Relaxed point defects in TiTaC2 (R-3m)

Each is one defect in a periodic cell, named by the atoms that it adds and removes. Nearby atoms may have rearranged, and its site needn't be the most stable one. Unless it was free, the lattice is the bulk crystal's, which may come from another functional.

O in place of one C atom (C29OTa15Ti15), relaxed in r2SCAN:
60
Lattice="4.6713 -6.293 -5.0697 3.1142 -7.192 5.0697 -7.7855 -0.899 -5.0697" pbc="T T T"
Ti -3.113 -7.191 -10.134
Ta -1.478 -8.133 -7.655
Ta -3.113 -5.305 -7.66
O -3.114 -7.193 -6.356
C -1.565 -9.874 -6.322
C -0.017 -7.192 -6.322
C -4.661 -4.509 -6.324
Ti 0.002 -8.992 -5.051
Ti 1.562 -6.29 -5.094
Ti -3.125 -3.594 -5.06
Ti -1.487 -6.245 -5.01
C 1.546 -13.49 -3.804
C -0.005 -10.796 -3.812
C 3.112 -10.788 -3.816
C -1.566 -8.086 -3.832
C 1.564 -8.085 -3.815
C 4.673 -8.078 -3.802
C -3.114 -5.405 -3.833
C -0.01 -5.399 -3.824
C 3.125 -5.399 -3.803
C -4.678 -2.694 -3.811
C -1.554 -2.698 -3.819
Ta 3.042 -7.241 -2.596
Ta 3.112 -12.593 -2.533
Ta -1.567 -9.873 -2.511
Ta 1.566 -9.894 -2.52
Ta 4.683 -9.892 -2.542
Ta -3.117 -7.192 -2.546
Ta -0.015 -7.191 -2.508
Ta -4.656 -4.506 -2.516
Ta -1.559 -4.484 -2.519
Ta 1.555 -4.494 -2.547
Ta -3.098 -1.795 -2.533
C 1.551 -11.701 -1.253
C -3.117 -8.993 -1.25
C -0.003 -8.989 -1.252
C 3.12 -8.976 -1.252
C 1.577 -6.296 -1.255
C 4.674 -11.688 -1.245
C -4.673 -6.29 -1.248
C -1.558 -6.293 -1.245
C -3.114 -3.598 -1.248
C 0.001 -3.592 -1.246
C -1.559 -0.898 -1.248
Ti 3.105 -10.783 -0.007
Ti 6.228 -10.794 -0.019
Ti -1.546 -8.08 -0.001
Ti 1.559 -8.083 -0.001
Ti -3.091 -5.395 -0.009
Ti -0.009 -5.396 0.004
Ti 3.04 -5.355 0.048
Ti -1.554 -2.713 -0.018
Ti 1.546 -2.7 -0.015
Ti 4.667 -8.177 0.053
C 4.673 -9.878 1.243
C 3.124 -7.188 1.238
C 1.566 -4.5 1.242
C 0.001 -7.192 1.251
Ta 3.096 -8.987 2.54
Ta 1.55 -6.3 2.535

N in place of one C atom (C29NTa15Ti15), relaxed in r2SCAN:
60
Lattice="4.6713 -6.293 -5.0697 3.1142 -7.192 5.0697 -7.7855 -0.899 -5.0697" pbc="T T T"
Ta -1.533 -8.104 -7.617
Ta -3.112 -5.367 -7.619
C -1.561 -9.882 -6.321
N -3.114 -7.192 -6.339
C -0.009 -7.191 -6.32
C -4.667 -4.502 -6.323
Ti 0.006 -8.993 -5.058
Ti -1.54 -6.28 -5.056
Ti 1.558 -6.293 -5.078
Ti -3.121 -3.591 -5.061
C 1.552 -13.488 -3.81
C -0.002 -10.797 -3.81
C 3.114 -10.788 -3.817
C -1.561 -8.089 -3.824
C 1.564 -8.086 -3.812
C 4.672 -8.085 -3.81
C -3.114 -5.4 -3.826
C -0.008 -5.398 -3.824
C 3.119 -5.396 -3.81
C -4.679 -2.694 -3.812
C -1.556 -2.698 -3.82
Ta 3.092 -7.207 -2.552
Ta 3.119 -12.588 -2.537
Ta -1.562 -9.884 -2.525
Ta 1.561 -9.891 -2.528
Ta 4.678 -9.894 -2.542
Ta -3.115 -7.191 -2.535
Ta -0.005 -7.19 -2.525
Ta -4.666 -4.498 -2.528
Ta -1.558 -4.49 -2.53
Ta 1.551 -4.492 -2.543
Ta -3.11 -1.797 -2.531
C 1.553 -11.694 -1.253
C -3.116 -8.992 -1.251
C -0.002 -8.989 -1.253
C 3.118 -8.983 -1.252
C 1.567 -6.294 -1.254
C 4.673 -11.687 -1.247
C -4.672 -6.291 -1.25
C -1.557 -6.293 -1.249
C -3.115 -3.598 -1.249
C 0.001 -3.594 -1.249
C -1.558 -0.898 -1.249
Ti 3.111 -10.786 -0.004
Ti 6.228 -10.789 -0.008
Ti -1.553 -8.088 0.002
Ti 1.553 -8.089 0.003
Ti 4.668 -8.112 0.012
Ti -3.104 -5.394 -0.002
Ti -0.001 -5.394 -0.001
Ti 3.096 -5.384 0.011
Ti -1.555 -2.704 -0.006
Ti 1.553 -2.699 -0.005
Ti 0.001 -0.001 -0.001
C 4.673 -9.88 1.245
C 3.121 -7.189 1.244
C 1.565 -4.498 1.245
C 0.001 -7.193 1.251
Ta 3.106 -8.99 2.536
Ta 1.555 -6.295 2.533

S in place of one C atom (C29STa15Ti15), relaxed in r2SCAN:
60
Lattice="4.6713 -6.293 -5.0697 3.1142 -7.192 5.0697 -7.7855 -0.899 -5.0697" pbc="T T T"
Ta -1.434 -8.156 -7.707
Ta -3.108 -5.257 -7.713
C -1.564 -9.888 -6.329
S -3.111 -7.193 -6.252
C -0.002 -7.186 -6.332
C -4.662 -4.496 -6.319
Ti 0.004 -8.992 -5.06
Ti 1.568 -6.288 -5.103
Ti -3.115 -3.589 -5.06
Ti -1.414 -6.201 -4.971
C 1.555 -13.486 -3.823
C -0.009 -10.759 -3.844
C 3.109 -10.787 -3.823
C -1.562 -8.088 -3.817
C 1.529 -8.098 -3.846
C 4.67 -8.085 -3.818
C -3.108 -5.397 -3.818
C 0.023 -5.383 -3.798
C 3.12 -5.397 -3.818
C -4.643 -2.714 -3.843
C -1.55 -2.701 -3.819
Ta 2.999 -7.266 -2.645
Ta 3.123 -12.589 -2.543
Ta -1.568 -9.873 -2.506
Ta 1.565 -9.893 -2.528
Ta 4.674 -9.898 -2.542
Ta -3.118 -7.192 -2.537
Ta -0.018 -7.19 -2.502
Ta -4.654 -4.505 -2.514
Ta -1.558 -4.481 -2.511
Ta 1.552 -4.493 -2.533
Ta -3.092 -1.795 -2.536
C 1.564 -11.689 -1.26
C -3.116 -8.991 -1.252
C -0.002 -8.989 -1.255
C 3.108 -8.988 -1.251
C -4.673 -6.292 -1.252
C -3.113 -3.598 -1.252
C 4.672 -11.688 -1.246
C -1.56 -6.293 -1.247
C 1.562 -6.301 -1.248
C -0.001 -3.592 -1.241
C -1.558 -0.898 -1.249
Ti 3.108 -10.785 -0.005
Ti 6.227 -10.8 -0.026
Ti -1.541 -8.078 -0.005
Ti 1.55 -8.088 0.004
Ti -3.087 -5.392 -0.017
Ti -0.018 -5.395 0.005
Ti -1.554 -2.716 -0.027
Ti 1.541 -2.698 -0.018
Ti 4.66 -8.262 0.095
Ti 2.966 -5.316 0.091
C 0.003 -7.193 1.248
C 4.674 -9.915 1.271
C 3.114 -7.195 1.255
C 1.533 -4.481 1.267
Ta 3.092 -8.991 2.547
Ta 1.547 -6.302 2.537
Ti 3.114 -7.191 5.061

As in place of one C atom (AsC29Ta15Ti15), relaxed in r2SCAN:
60
Lattice="4.6713 -6.293 -5.0697 3.1142 -7.192 5.0697 -7.7855 -0.899 -5.0697" pbc="T T T"
Ta -1.441 -8.151 -7.714
Ta -3.105 -5.268 -7.719
C -1.561 -9.898 -6.328
C 0.009 -7.184 -6.334
C -4.667 -4.487 -6.317
As -3.111 -7.193 -6.207
Ti 0.004 -8.991 -5.068
Ti 1.574 -6.289 -5.101
Ti -3.111 -3.589 -5.06
Ti -1.387 -6.186 -4.971
C -0.006 -10.752 -3.851
C 1.523 -8.103 -3.85
C -4.636 -2.716 -3.85
C 1.561 -13.483 -3.834
C 3.108 -10.787 -3.825
C -1.555 -8.092 -3.809
C 4.669 -8.091 -3.829
C -3.107 -5.388 -3.81
C 0.036 -5.376 -3.788
C 3.116 -5.394 -3.828
C -1.552 -2.7 -3.819
Ta 3.01 -7.26 -2.651
Ta 3.128 -12.586 -2.545
Ta -1.565 -9.878 -2.511
Ta 1.566 -9.892 -2.53
Ta 4.667 -9.898 -2.54
Ta -3.118 -7.191 -2.538
Ta -0.012 -7.188 -2.506
Ta -4.659 -4.501 -2.518
Ta -1.56 -4.481 -2.51
Ta 1.552 -4.493 -2.525
Ta -3.095 -1.796 -2.534
C 1.569 -11.682 -1.261
C 4.672 -11.688 -1.25
C -3.115 -8.987 -1.255
C 0 -8.99 -1.255
C -4.671 -6.294 -1.256
C -1.562 -6.294 -1.251
C -3.115 -3.596 -1.254
C -1.557 -0.898 -1.251
C 3.103 -8.996 -1.249
C 1.55 -6.301 -1.244
C -0.003 -3.593 -1.243
Ti 3.11 -10.787 -0.003
Ti 6.23 -10.805 -0.026
Ti -1.542 -8.078 -0.007
Ti 1.548 -8.09 0.006
Ti -3.09 -5.39 -0.017
Ti -0.024 -5.393 0.004
Ti -1.554 -2.714 -0.024
Ti 1.537 -2.692 -0.017
Ti 4.659 -8.292 0.096
Ti 2.938 -5.302 0.093
C 0.002 -7.195 1.246
C 4.674 -9.929 1.283
C 3.107 -7.199 1.262
C 1.521 -4.474 1.279
Ta 3.092 -8.992 2.548
Ta 1.546 -6.302 2.537
Ti 3.114 -7.192 5.052

B in place of one C atom (BC29Ta15Ti15), relaxed in r2SCAN:
60
Lattice="4.6713 -6.293 -5.0697 3.1142 -7.192 5.0697 -7.7855 -0.899 -5.0697" pbc="T T T"
Ta -1.552 -8.093 -7.614
Ta -3.114 -5.387 -7.613
C -1.554 -9.895 -6.321
B -3.115 -7.192 -6.3
C 0.008 -7.191 -6.321
C -4.676 -4.489 -6.321
Ti -0.005 -8.987 -5.076
Ti -1.531 -6.279 -5.056
Ti 1.56 -6.292 -5.071
Ti 4.671 -6.292 -5.069
Ti -3.11 -3.599 -5.075
C 1.561 -13.482 -3.826
C 0.002 -10.784 -3.823
C 3.115 -10.788 -3.82
C -1.553 -8.093 -3.815
C 1.555 -8.094 -3.822
C 4.671 -8.096 -3.826
C -3.114 -5.389 -3.813
C 0.006 -5.391 -3.813
C 3.111 -5.392 -3.825
C -4.667 -2.698 -3.822
C -1.558 -2.697 -3.817
Ta 3.111 -12.586 -2.533
Ta -1.554 -9.889 -2.535
Ta 1.559 -9.89 -2.534
Ta 4.669 -9.885 -2.532
Ta -3.113 -7.193 -2.542
Ta 0.001 -7.195 -2.534
Ta 3.108 -7.196 -2.543
Ta -4.671 -4.494 -2.534
Ta -1.559 -4.495 -2.535
Ta 1.561 -4.497 -2.532
Ta -3.116 -1.795 -2.536
C 1.561 -11.682 -1.25
C 4.671 -11.687 -1.255
C -3.115 -8.988 -1.253
C 3.111 -8.996 -1.25
C -4.67 -6.294 -1.254
C -1.559 -6.292 -1.253
C 1.549 -6.292 -1.25
C -3.114 -3.595 -1.252
C -0.001 -3.597 -1.254
C -1.557 -0.9 -1.252
C 0 -8.99 -1.25
Ti 3.113 -10.787 -0.004
Ti 6.228 -10.791 -0.001
Ti -1.558 -8.089 -0.002
Ti 1.56 -8.091 -0.002
Ti 4.672 -8.12 0.014
Ti -3.115 -5.396 0
Ti -0.002 -5.396 0
Ti 3.09 -5.38 0.014
Ti -1.556 -2.696 0
Ti 1.556 -2.694 -0.002
C 4.671 -9.896 1.255
C 0 -7.192 1.251
C 3.11 -7.194 1.257
C 1.551 -4.492 1.255
Ta 3.114 -8.988 2.534
Ta 1.557 -6.295 2.536
